Relaxed structures from a DFT study of an O vacancy near the interface of amorphous HfO2 on amorphous Al2O3

They can include metastable forms and reference structures, such as a clean host or a free molecule. Learned potentials proposed many of the starting structures, and made any amorphous part.

A reaction's end (Al52H2Hf40O157), relaxed in r2SCAN under constraints:
251
Lattice="11 0 0 0 11 0 0 0 23.3476" pbc="T T T"
Al 3.315 7.167 0.018
O 0.757 4.519 0.156
Hf 0.051 6.561 0.253
Hf 1.197 9.512 0.329
Hf 4.698 2.295 0.443
O 2.419 0.178 0.525
O 9.669 3.08 0.513
O 3.766 5.457 0.529
O 7.112 7.249 0.639
Hf 8.168 1.843 0.793
Hf 4.517 9.995 0.975
Hf 8.056 8.942 1.073
O 1.744 7.621 1.169
O 10.039 8.226 1.151
O 4.426 7.832 1.329
O 8.601 10.985 1.467
O 7.48 4.963 1.583
O 0.995 1.945 1.683
O 6.319 9.832 1.796
Hf 5.362 5.826 1.854
O 4.405 1.142 2.007
O 5.066 3.758 1.966
O 10.182 5.633 2.013
Hf 0.082 3.775 2.159
O 0.861 9.896 2.335
O 7.056 1.764 2.606
O 3.421 9.932 2.651
Hf 2.353 0.731 2.755
O 1.646 4.423 3.061
Hf 2.885 7.994 3.072
Hf 10.646 8.39 3.142
O 8.447 9.041 3.162
Hf 8.444 5.263 3.315
O 3.899 6.277 3.314
Hf 7.407 10.902 3.364
O 9.56 3.483 3.546
O 6.611 6.453 3.498
Hf 5.306 2.636 3.668
O 1.149 7.226 3.695
O 3.491 1.844 4.133
O 9.417 6.969 4.179
O 7.111 3.974 4.354
O 8.979 0.577 4.494
O 1.277 0.862 4.455
O 4.538 4.232 4.624
Hf 2.632 5.148 4.616
Hf 7.462 7.932 4.73
O 6.352 9.75 4.691
O 3.211 8.516 4.964
O 10.761 9.186 4.981
Hf 8.408 2.527 5.079
O 6.477 1.568 5.168
Hf 10.774 0.129 5.499
O 1.922 3.514 5.581
Hf 5.735 5.548 5.678
O 7.757 6.064 5.796
O 5.759 7.583 5.855
O 1.331 6.065 6.018
Hf 4.655 9.292 5.993
O 4.2 0.272 6.061
Hf 2.648 1.631 6.098
O 10.059 5.1 6.141
Hf 10.535 7.189 6.06
O 10.3 2.103 6.211
O 8.571 8.634 6.213
O 3.823 5.874 6.459
O 1.438 0.024 6.843
O 8.119 3.201 6.936
O 4.362 2.813 7.012
Hf 0.645 4.138 7.02
Hf 5.677 1.241 7.19
O 0.917 8.225 7.295
O 9.921 10.628 7.413
O 7.76 0.843 7.543
Hf 8.446 5.133 7.512
O 6.295 5.006 7.565
Hf 2.559 6.991 7.617
Hf 7.949 9.851 7.59
O 5.912 10.115 7.655
O 1.601 2.427 7.836
O 3.73 8.708 7.816
O 9.597 6.96 7.854
Hf 9.451 1.842 8.129
O 10.088 3.851 8.444
O 1.535 5.355 8.373
Hf 0.647 9.944 8.361
O 3.901 0.766 8.629
Hf 4.898 4.005 8.656
O 6.035 2.347 8.946
O 4.198 5.876 9.321
O 10.998 0.82 9.381
O 8.429 9.232 9.379
Hf 4.309 9.917 9.406
Hf 2.251 1.607 9.575
O 8.435 5.561 9.61
O 3.151 3.49 9.666
O 2.142 10.347 9.729
Hf 9.44 7.375 9.849
O 2.315 7.334 9.867
O 0.038 8.652 9.922
O 5.831 8.447 10.007
O 8.927 2.24 10.055
Hf 2.272 5.259 10.243
O 5.898 10.923 10.378
Hf 9.597 4.169 10.606
O 0.74 4.03 10.651
O 5.513 3.937 10.825
H 10.614 6.078 10.85
Hf 5.647 1.859 10.905
Hf 4.553 7.159 10.864
Hf 7.278 9.605 11.072
O 3.758 1.442 11.221
O 3.662 8.985 11.234
Hf 10.185 0.945 11.321
Hf 1.535 8.938 11.358
O 1.322 1.547 11.526
O 8.444 7.839 11.525
O 8.224 0.301 11.758
H 9.615 5.365 11.935
O 3.209 5.981 11.988
O 6.125 6.468 12.027
O 8.047 4.234 12.068
Al 6.381 4.702 12.113
O 10.984 10.18 12.055
O 10.232 2.765 12.213
Al 0.928 3.26 12.243
Al 2.747 1.227 12.704
Al 10.681 6.216 12.657
O 1.008 7.436 12.699
O 6.416 2.021 12.758
Al 7.452 7.304 12.976
O 6.819 9.07 12.972
O 0.771 4.869 13.129
O 2.101 10.447 13.175
Al 8.065 1.282 13.368
O 2.277 2.92 13.376
Al 2.651 6.556 13.606
O 4.208 0.615 13.652
O 9.786 0.713 13.674
O 8.934 6.361 13.658
O 6.474 4.546 13.907
Al 0.308 10.663 13.857
Al 8.267 4.483 13.967
O 3.44 8.159 13.986
Al 5.584 1.482 14.243
O 8.569 2.761 14.332
Al 3.528 9.994 14.253
O 4.293 5.807 14.476
O 6.976 0.394 14.557
Al 1.514 4.116 14.705
O 6.653 7.325 14.736
Al 6.783 9.611 14.675
O 0.851 1.196 14.852
Al 10.197 2.11 14.884
Al 4.8 7.482 15.002
O 1.908 5.87 15.117
Al 5.281 4.548 15.171
O 10.814 9.604 15.185
O 10.809 3.805 15.311
O 5.1 9.463 15.276
O 5.167 2.724 15.455
O 8.212 9.121 15.599
O 8.379 5.156 15.796
Al 8.196 7.215 15.809
O 3.035 10.807 15.775
Al 2.161 1.346 16.028
O 2.378 3.204 16.001
O 9.964 7.034 16.203
O 9.651 1.19 16.309
Al 9.283 10.387 16.334
Al 10.23 5.163 16.431
Al 0.025 8.423 16.489
O 4.229 7.286 16.676
Al 2.279 6.265 16.84
O 5.795 4.864 16.893
Al 4.293 10.273 16.998
Al 5.491 2.342 17.219
O 1.586 7.913 17.171
Al 7.587 4.662 17.333
O 5.307 0.656 17.43
O 7.225 2.832 17.384
O 0.717 5.476 17.36
O 7.335 7.11 17.437
Al 8.516 1.647 17.547
O 10.319 9.675 17.614
O 7.985 10.974 17.573
O 2.474 1.541 17.74
Al 2.508 3.382 17.795
Al 5.588 7.568 17.767
O 9.572 4.368 17.94
O 3.167 5.155 17.941
O 5.479 9.279 17.973
O 2.922 10.061 18.202
O 4.389 3.136 18.443
Al 4.88 4.956 18.481
Al 6.777 10.286 18.626
Al 2.079 8.652 18.696
O 1.14 3.521 18.96
Al 0.138 5.029 19.029
O 9.133 2.034 19.127
O 7.592 5.12 19.074
Al 2.665 0.5 19.249
O 5.305 6.574 19.165
Al 7.978 6.987 19.236
Al 10.661 10.364 19.216
O 7.59 8.884 19.445
O 0.831 0.621 19.544
O 9.694 6.9 19.5
Al 8.797 3.829 19.577
O 0.648 8.986 19.683
O 3.035 7.914 19.947
O 1.085 6.245 19.976
O 6.678 0.428 20.076
Al 0.971 2.285 20.205
O 2.725 1.978 20.299
O 5.327 4.44 20.284
Al 3.95 3.202 20.403
O 9.425 10.763 20.384
Al 8.245 1.265 20.513
O 10.238 4.224 20.55
Al 10.973 7.552 20.461
O 3.771 10.642 20.529
O 7.804 3.024 20.834
Al 2.668 6.307 20.778
Al 5.724 6.106 20.974
O 7.254 7.012 20.979
O 2.959 4.531 21.127
Al 3.974 8.886 21.135
Al 7.239 8.754 21.165
Al 5.271 0.312 21.253
O 5.052 2.246 21.428
O 5.653 9.387 21.542
Al 6.371 3.499 21.636
O 4.321 6.974 21.713
O 0.474 2.42 21.919
Al 9.536 10.629 22.13
O 0.061 8.091 22.172
O 8.471 1.017 22.298
Al 10.374 3.881 22.355
O 6.408 5.112 22.395
O 1.941 6.359 22.435
O 8.372 9.313 22.425
O 9.446 5.552 22.726
O 3.119 8.976 22.778
Al 2.508 4.575 22.907
O 0.073 10.959 22.88
O 5.174 0.403 23.036
O 2.83 2.813 23.241
Al 1.353 1.568 23.286
O 6.621 2.742 23.295
Al 7.779 5.732 23.331

A reaction's end (Al52H2Hf40O157), relaxed in r2SCAN:
251
Lattice="11 0 0 0 11 0 0 0 23.3476" pbc="T T T"
Al 3.321 7.176 0.022
O 0.763 4.527 0.161
Hf 0.065 6.569 0.25
Hf 1.2 9.512 0.352
Hf 4.698 2.314 0.46
O 9.676 3.095 0.524
O 3.771 5.463 0.53
O 2.424 0.18 0.551
O 7.144 7.268 0.641
Hf 8.173 1.861 0.817
Hf 4.528 10.005 0.973
Hf 8.086 8.953 1.087
O 1.77 7.62 1.16
O 10.085 8.255 1.154
O 4.44 7.843 1.326
O 8.616 0.002 1.479
O 7.49 4.971 1.585
O 0.99 1.946 1.695
O 6.338 9.845 1.776
Hf 5.363 5.83 1.857
O 4.413 1.171 2.025
O 5.072 3.774 1.975
O 10.2 5.666 2.026
Hf 0.082 3.783 2.163
O 0.91 9.851 2.372
O 7.07 1.78 2.634
O 3.466 9.954 2.666
Hf 2.352 0.73 2.771
O 1.662 4.412 3.038
Hf 2.91 8.017 3.064
Hf 10.681 8.311 3.158
O 8.454 9.034 3.163
Hf 8.434 5.268 3.324
O 3.914 6.295 3.316
Hf 7.409 10.902 3.358
O 6.608 6.464 3.494
O 9.558 3.499 3.555
Hf 5.283 2.647 3.684
O 1.21 7.159 3.659
O 3.47 1.849 4.146
O 9.414 6.958 4.202
O 7.101 3.99 4.357
O 8.962 0.57 4.506
O 1.255 0.862 4.46
O 4.506 4.243 4.626
Hf 2.585 5.204 4.602
Hf 7.439 7.947 4.726
O 6.325 9.763 4.666
O 3.182 8.54 4.967
O 10.791 9.152 4.973
Hf 8.383 2.526 5.075
O 6.444 1.594 5.188
Hf 10.762 0.098 5.496
O 1.891 3.542 5.571
Hf 5.701 5.568 5.667
O 7.724 6.089 5.811
O 5.745 7.613 5.855
O 1.26 6.108 6.004
Hf 4.635 9.318 5.989
O 4.17 0.294 6.08
Hf 2.618 1.65 6.107
Hf 10.431 7.211 6.129
O 10.275 2.095 6.2
O 10.014 5.125 6.211
O 8.568 8.683 6.175
O 3.786 5.951 6.383
O 1.413 0.023 6.853
O 8.092 3.195 6.935
O 4.304 2.828 7.037
Hf 0.625 4.136 7.011
Hf 5.645 1.258 7.204
O 0.833 8.221 7.352
O 9.904 10.634 7.416
O 7.727 0.828 7.544
Hf 8.381 5.133 7.538
O 6.228 5.003 7.555
Hf 2.527 7.026 7.564
Hf 7.927 9.837 7.612
O 5.887 10.121 7.657
O 1.579 2.425 7.849
O 3.688 8.744 7.798
O 9.431 7.017 7.876
Hf 9.425 1.813 8.098
O 1.716 5.266 8.261
Hf 0.634 9.962 8.394
O 10.079 3.797 8.453
O 3.879 0.781 8.661
Hf 4.827 4.029 8.689
O 5.985 2.367 8.947
O 4.162 5.902 9.334
O 10.948 0.826 9.396
O 8.438 9.266 9.4
Hf 4.283 9.915 9.416
Hf 2.26 1.659 9.603
O 8.427 5.497 9.62
O 3.099 3.54 9.753
H 0.082 6.19 9.78
O 2.301 7.408 9.843
O 2.125 10.372 9.771
Hf 9.507 7.325 9.896
O 8.801 2.222 10.019
O 5.794 8.451 10.005
O 0.011 8.728 9.993
Hf 2.093 5.366 10.216
O 5.875 10.938 10.384
Hf 9.533 4.025 10.556
O 0.648 4.039 10.688
O 5.622 3.969 10.824
Hf 5.656 1.873 10.902
Hf 4.53 7.141 10.873
Hf 7.258 9.595 11.063
Hf 10.186 0.847 11.317
O 3.764 1.501 11.255
O 3.655 8.986 11.259
Hf 1.545 8.945 11.382
O 1.303 1.557 11.548
H 10.079 6.134 11.455
O 8.36 7.867 11.515
O 8.241 0.28 11.786
O 3.133 6.003 11.988
O 10.145 2.682 12.148
O 8.236 4.468 12.135
Al 6.489 4.749 12.103
O 6.108 6.488 12.054
O 10.997 10.166 12.133
Al 0.828 3.26 12.261
Al 2.74 1.279 12.72
O 6.484 2.079 12.741
O 1.034 7.461 12.808
Al 10.633 6.347 12.975
Al 7.431 7.354 12.986
O 6.796 9.109 12.999
O 0.492 4.817 13.212
O 2.127 10.499 13.202
Al 8.114 1.308 13.369
O 2.202 2.984 13.378
Al 2.706 6.611 13.628
O 4.224 0.693 13.673
O 9.802 0.713 13.738
O 8.951 6.44 13.727
O 6.524 4.572 13.9
Al 0.337 10.685 13.906
Al 8.307 4.516 14.037
O 3.479 8.21 14.007
Al 5.622 1.552 14.226
O 8.613 2.791 14.343
Al 3.56 10.048 14.262
O 4.32 5.86 14.48
O 6.999 0.456 14.563
Al 1.48 4.112 14.727
Al 6.805 9.683 14.683
O 6.675 7.329 14.756
O 0.867 1.216 14.894
Al 10.209 2.107 14.952
Al 4.838 7.536 15.019
O 1.91 5.868 15.09
Al 5.319 4.602 15.164
O 10.838 9.617 15.224
O 5.134 9.509 15.297
O 5.201 2.785 15.443
O 10.821 3.778 15.428
O 8.224 9.153 15.603
O 8.405 5.169 15.826
Al 8.212 7.254 15.822
O 3.055 10.829 15.788
O 2.406 3.222 16.006
Al 2.19 1.367 16.051
O 9.987 7.049 16.214
O 9.662 1.195 16.363
Al 9.297 10.4 16.362
Al 10.243 5.171 16.482
Al 0.042 8.439 16.524
O 4.26 7.325 16.686
Al 2.288 6.276 16.831
O 5.818 4.9 16.898
Al 4.321 10.303 17.008
Al 5.501 2.381 17.208
O 1.612 7.926 17.175
O 5.307 0.702 17.412
O 7.238 2.857 17.393
Al 7.599 4.684 17.358
O 0.738 5.499 17.376
O 7.361 7.141 17.455
Al 8.509 1.655 17.581
O 10.32 9.679 17.645
O 7.988 10.981 17.597
O 2.491 1.565 17.759
Al 2.529 3.404 17.801
Al 5.612 7.601 17.785
O 3.187 5.183 17.933
O 9.591 4.397 17.982
O 5.503 9.314 17.999
O 2.944 10.081 18.208
O 4.404 3.168 18.443
Al 4.895 4.986 18.485
Al 2.109 8.668 18.702
Al 6.811 10.286 18.671
O 1.165 3.542 18.974
O 9.133 2.059 19.149
Al 0.161 5.044 19.051
O 7.604 5.141 19.095
O 5.327 6.598 19.176
Al 10.682 10.381 19.239
Al 2.684 0.517 19.259
Al 7.997 7.003 19.26
O 9.714 6.919 19.514
O 7.614 8.89 19.482
O 0.85 0.639 19.554
Al 8.814 3.854 19.605
O 0.677 9.003 19.69
O 1.108 6.266 19.979
O 3.061 7.929 19.952
O 6.697 0.446 20.096
Al 0.995 2.303 20.219
O 2.747 1.993 20.311
O 5.344 4.459 20.29
Al 3.97 3.22 20.406
O 9.446 10.789 20.402
Al 8.26 1.289 20.541
Al 10.997 7.572 20.467
O 3.79 10.656 20.536
O 10.263 4.242 20.566
Al 2.689 6.322 20.785
O 7.829 3.053 20.87
Al 5.737 6.119 20.989
O 7.271 7.017 21.004
O 2.975 4.543 21.13
Al 3.989 8.903 21.147
Al 7.254 8.758 21.201
Al 5.283 0.333 21.267
O 5.072 2.263 21.429
O 5.668 9.401 21.562
Al 6.383 3.513 21.656
O 4.333 6.986 21.722
O 0.482 2.425 21.928
Al 9.55 10.65 22.149
O 0.077 8.103 22.176
O 8.48 1.032 22.32
Al 10.385 3.888 22.367
O 6.408 5.126 22.415
O 1.949 6.364 22.434
O 8.398 9.327 22.437
O 9.457 5.561 22.733
O 3.125 8.989 22.782
Al 2.513 4.582 22.91
O 0.086 10.972 22.903
O 5.169 0.426 23.045
O 2.83 2.819 23.247
Al 1.353 1.567 23.301
O 6.625 2.751 23.312
Al 7.791 5.746 23.337

A reaction's end (Al52H2Hf40O157), relaxed in r2SCAN under constraints:
251
Lattice="11 0 0 0 11 0 0 0 23.3476" pbc="T T T"
Al 3.324 7.172 0.012
O 0.768 4.523 0.155
Hf 0.068 6.562 0.246
Hf 1.204 9.499 0.333
O 2.434 0.169 0.548
Hf 4.705 2.314 0.455
O 9.679 3.095 0.516
O 3.777 5.46 0.523
O 7.129 7.263 0.64
Hf 8.177 1.862 0.812
Hf 4.519 10.003 0.972
O 1.774 7.612 1.148
O 10.068 8.239 1.148
Hf 8.076 8.948 1.078
O 4.434 7.844 1.321
O 8.609 10.998 1.48
O 7.492 4.962 1.555
O 0.991 1.937 1.675
O 6.329 9.842 1.773
Hf 5.362 5.835 1.851
O 4.414 1.171 2.023
O 5.075 3.778 1.97
O 10.201 5.649 2.014
Hf 0.085 3.768 2.151
O 0.912 9.834 2.356
O 7.065 1.785 2.626
O 3.474 9.95 2.686
Hf 2.353 0.73 2.755
O 1.666 4.401 3.03
Hf 2.887 8.012 3.053
Hf 10.658 8.32 3.151
O 8.441 9.022 3.157
Hf 8.44 5.255 3.279
O 3.902 6.294 3.305
Hf 7.399 10.902 3.342
O 9.551 3.481 3.527
O 6.628 6.453 3.483
O 1.18 7.161 3.635
Hf 5.277 2.65 3.677
O 3.452 1.872 4.126
O 9.391 6.938 4.197
O 1.23 0.883 4.415
O 7.109 4.008 4.359
O 8.945 0.577 4.485
O 4.51 4.248 4.629
Hf 2.581 5.194 4.588
Hf 7.428 7.926 4.719
O 6.349 9.757 4.675
O 3.144 8.487 4.979
O 10.747 9.17 4.952
Hf 8.367 2.533 5.064
O 6.427 1.6 5.172
Hf 10.746 0.12 5.454
O 1.873 3.55 5.571
Hf 5.69 5.551 5.71
O 5.699 7.591 5.801
O 7.7 6.111 5.888
Hf 4.62 9.324 5.939
O 4.155 0.295 6.034
O 1.237 6.095 5.963
Hf 2.613 1.673 6.087
Hf 10.399 7.188 6.118
O 10.252 2.098 6.178
O 9.986 5.088 6.198
O 8.567 8.615 6.206
O 3.769 5.894 6.442
O 1.4 0.063 6.796
O 8.069 3.186 6.934
O 4.293 2.812 7.035
Hf 0.6 4.137 7.015
Hf 5.62 1.229 7.194
O 0.807 8.262 7.266
O 9.877 10.643 7.393
O 7.693 0.809 7.503
Hf 2.482 7.078 7.482
O 6.218 4.984 7.603
Hf 8.38 5.113 7.557
Hf 7.905 9.818 7.587
O 5.873 10.091 7.619
O 3.662 8.782 7.71
O 1.574 2.441 7.837
O 9.543 6.94 7.937
Hf 9.39 1.782 8.068
O 1.493 5.409 8.309
Hf 0.643 9.989 8.323
O 10.058 3.752 8.458
O 3.854 0.736 8.63
Hf 4.823 3.993 8.714
O 5.948 2.318 8.957
O 10.951 0.836 9.369
O 8.355 9.179 9.375
Hf 4.207 9.861 9.399
O 4.201 5.81 9.466
Hf 2.252 1.626 9.579
O 8.471 5.488 9.649
O 2.431 7.459 9.613
O 3.033 3.543 9.719
O 2.1 10.332 9.733
O 10.908 8.814 9.868
O 8.67 2.148 9.954
Hf 9.471 7.361 9.95
O 5.736 8.44 9.997
Hf 2.131 5.39 10.193
O 5.814 10.904 10.386
Hf 9.435 3.881 10.536
O 0.544 4.192 10.7
H 0.581 6.742 10.653
O 5.636 3.925 10.846
Hf 5.668 1.838 10.916
Hf 4.551 7.135 10.915
Hf 7.212 9.602 11.062
O 3.753 1.54 11.223
Hf 1.466 8.641 11.237
Hf 10.277 0.714 11.315
O 3.557 8.937 11.265
O 1.302 1.588 11.512
O 8.281 7.873 11.505
H 9.969 6.367 11.561
O 8.297 0.211 11.767
O 3.007 6.153 11.984
O 10.117 2.606 12.059
Al 6.497 4.715 12.126
O 6.1 6.454 12.078
O 0.105 10.068 12.121
Al 0.768 3.3 12.229
O 8.249 4.472 12.157
Al 2.753 1.31 12.71
O 6.577 2.071 12.718
Al 10.614 6.382 13.03
Al 7.396 7.356 13.008
O 1 7.515 13.01
O 6.75 9.11 12.996
Al 8.2 1.295 13.335
O 0.391 4.808 13.25
O 2.156 10.656 13.32
O 2.153 3.01 13.354
O 4.321 0.718 13.602
O 9.897 0.702 13.687
Al 2.638 6.704 13.674
O 8.907 6.492 13.775
O 6.526 4.536 13.92
Al 0.413 10.666 13.93
O 3.487 8.263 14.044
Al 8.317 4.495 14.054
Al 5.703 1.562 14.211
O 8.681 2.776 14.319
Al 3.602 10.117 14.265
O 7.073 0.454 14.546
O 4.315 5.869 14.459
Al 1.476 4.117 14.732
Al 6.822 9.689 14.684
O 6.657 7.329 14.761
O 0.872 1.226 14.984
Al 10.253 2.092 14.982
Al 4.834 7.543 15.023
O 1.911 5.865 15.11
Al 5.298 4.599 15.169
O 10.852 9.62 15.242
O 5.165 9.536 15.32
O 5.232 2.757 15.455
O 10.851 3.758 15.482
O 8.243 9.136 15.584
O 8.427 5.142 15.824
Al 8.239 7.231 15.778
O 3.165 10.929 15.797
O 2.455 3.254 16.004
Al 2.227 1.405 16.068
O 10.009 7.031 16.208
O 9.636 1.173 16.347
Al 9.305 10.379 16.367
Al 10.267 5.164 16.499
Al 0.054 8.428 16.526
O 4.264 7.307 16.687
Al 2.309 6.279 16.847
O 5.818 4.9 16.896
Al 4.357 10.319 17.02
Al 5.522 2.37 17.228
O 1.626 7.929 17.177
O 7.255 2.865 17.4
Al 7.601 4.702 17.358
O 0.761 5.501 17.394
O 7.383 7.113 17.432
O 5.373 0.686 17.514
Al 8.508 1.642 17.58
O 7.998 10.963 17.602
O 10.323 9.657 17.654
O 2.518 1.592 17.774
Al 2.543 3.427 17.808
Al 5.632 7.585 17.769
O 9.609 4.414 18.001
O 3.202 5.193 17.965
O 5.499 9.292 17.996
O 2.949 10.094 18.191
O 4.421 3.17 18.448
Al 4.913 4.984 18.495
Al 2.125 8.678 18.697
Al 6.78 10.311 18.658
O 1.179 3.544 18.983
O 9.142 2.054 19.144
Al 0.171 5.04 19.06
O 7.608 5.14 19.1
O 5.356 6.598 19.174
Al 10.691 10.377 19.236
Al 2.695 0.521 19.256
Al 7.998 7.013 19.256
O 0.857 0.64 19.54
O 9.711 6.947 19.525
O 7.59 8.893 19.467
Al 8.82 3.851 19.601
O 0.699 9.011 19.697
O 3.075 7.923 19.939
O 1.106 6.269 19.987
O 6.708 0.44 20.115
Al 1.003 2.298 20.215
O 2.753 1.984 20.326
O 5.347 4.46 20.292
Al 3.974 3.216 20.406
O 9.456 10.783 20.402
Al 8.271 1.284 20.54
Al 0.005 7.583 20.468
O 3.801 10.649 20.527
O 10.265 4.242 20.568
Al 2.693 6.317 20.776
O 7.836 3.048 20.866
Al 5.748 6.121 20.984
O 7.282 7.023 21.013
O 2.979 4.539 21.126
Al 3.998 8.896 21.14
Al 7.255 8.768 21.189
Al 5.288 0.329 21.27
O 5.077 2.261 21.429
Al 6.388 3.511 21.649
O 5.67 9.399 21.573
O 4.338 6.984 21.716
O 0.485 2.421 21.922
Al 9.558 10.646 22.148
O 0.092 8.114 22.181
O 8.494 1.032 22.32
Al 10.389 3.885 22.361
O 6.411 5.123 22.405
O 1.954 6.359 22.427
O 8.399 9.327 22.433
O 9.461 5.565 22.726
O 3.126 8.985 22.771
Al 2.518 4.577 22.902
O 0.096 10.973 22.897
O 5.168 0.424 23.047
O 2.836 2.814 23.243
Al 1.36 1.557 23.286
O 6.631 2.748 23.306
Al 7.791 5.755 23.314
